Relaxed crystal structures

Rb2SnI (I-42m), relaxed in r2SCAN+rVV10:
{"group": "I-42m", "cell": {"a": 14.762, "c": 7.416}, "sites": [["Rb", "8f", 0.3185, 0, 0], ["Rb", "8i", 0.1352, 0.1352, 0.3971], ["Sn", "8i", 0.0722, 0.0722, 0.8658], ["I", "8g", 0.3353, 0, 0.5]]}

CsKSnI (I-42m), relaxed in r2SCAN+rVV10:
{"group": "I-42m", "cell": {"a": 15.023, "c": 7.56}, "sites": [["Cs", "8f", 0.3204, 0, 0], ["K", "8i", 0.1227, 0.1227, 0.4011], ["Sn", "8i", 0.0713, 0.0713, 0.8691], ["I", "8g", 0.3195, 0, 0.5]]}

CsKSnI (F-43m), relaxed in r2SCAN+rVV10:
{"group": "F-43m", "cell": {"a": 14.627}, "sites": [["Sn", "16e", 0.0721, 0.0721, 0.0721], ["K", "16e", 0.8562, 0.8562, 0.8562], ["Cs", "16e", 0.3673, 0.3673, 0.3673], ["I", "16e", 0.6237, 0.6237, 0.6237]]}

Rb5Sn2I3 (C2), relaxed in r2SCAN+rVV10:
{"group": "C2", "cell": {"a": 24.938, "b": 7.321, "c": 10.992, "beta": 107.35}, "sites": [["Sn", "4c", 0.9806, 0.136, 0.1159], ["Sn", "4c", 0.0603, 0.8616, 0.0815], ["Rb", "4c", 0.9615, 0.5895, 0.229], ["Rb", "4c", 0.1164, 0.4048, 0.1666], ["Rb", "4c", 0.0864, 0.0015, 0.4342], ["Rb", "4c", 0.8312, 0.9992, 0.1008], ["Rb", "4c", 0.2624, 0.9584, 0.341], ["I", "4c", 0.0911, 0.5017, 0.4863], ["I", "4c", 0.8137, 0.4985, 0.0757], ["I", "4c", 0.2688, 0.4612, 0.362]]}

Cs7Sn4I3 (P-43m), relaxed in r2SCAN+rVV10:
{"group": "P-43m", "cell": {"a": 9.172}, "sites": [["Sn", "4e", 0.1132, 0.1132, 0.1132], ["Cs", "4e", 0.7275, 0.7275, 0.7275], ["Cs", "3d", 0.5, 0, 0], ["I", "3c", 0, 0.5, 0.5]]}

Ba3SnI2 (C2/m), relaxed in r2SCAN+rVV10:
{"group": "C2/m", "cell": {"a": 8.829, "b": 15.254, "c": 8.657, "beta": 109.59}, "sites": [["Sn", "4g", 0, 0.1683, 0], ["I", "2b", 0, 0.5, 0], ["I", "2c", 0, 0, 0.5], ["I", "4h", 0, 0.6554, 0.5], ["Ba", "4i", 0.2195, 0, 0.222], ["Ba", "8j", 0.2541, 0.3223, 0.229]]}

Sr4SnI4 (C2/m), relaxed in r2SCAN:
{"group": "C2/m", "cell": {"a": 16.084, "b": 4.857, "c": 11.588, "beta": 119.24}, "sites": [["Sn", "2a", 0, 0, 0], ["Sr", "4i", 0.084, 0.5, 0.903], ["Sr", "4i", 0.1862, 0, 0.2817], ["I", "4i", 0.3025, 0.5, 0.2011], ["I", "4i", 0.1142, 0.5, 0.4158]]}

Rb5Sn2I3 (C2), relaxed in r2SCAN+rVV10:
{"group": "C2", "cell": {"a": 16.012, "b": 7.378, "c": 16.628, "beta": 100.19}, "sites": [["Sn", "4c", 0.0954, 0.138, 0.0225], ["Sn", "4c", 0.9915, 0.8687, 0.0893], ["Rb", "4c", 0.1892, 0.6141, 0.0453], ["Rb", "4c", 0.9915, 0.4019, 0.1607], ["Rb", "4c", 0.1943, -0.0112, 0.2503], ["Rb", "4c", 0.9256, 0.9474, 0.3366], ["Rb", "4c", 0.1405, 0.4675, 0.4542], ["I", "4c", 0.2063, 0.4887, 0.26], ["I", "4c", 0.9179, 0.451, 0.3481], ["I", "4c", 0.1363, -0.0323, 0.4544]]}
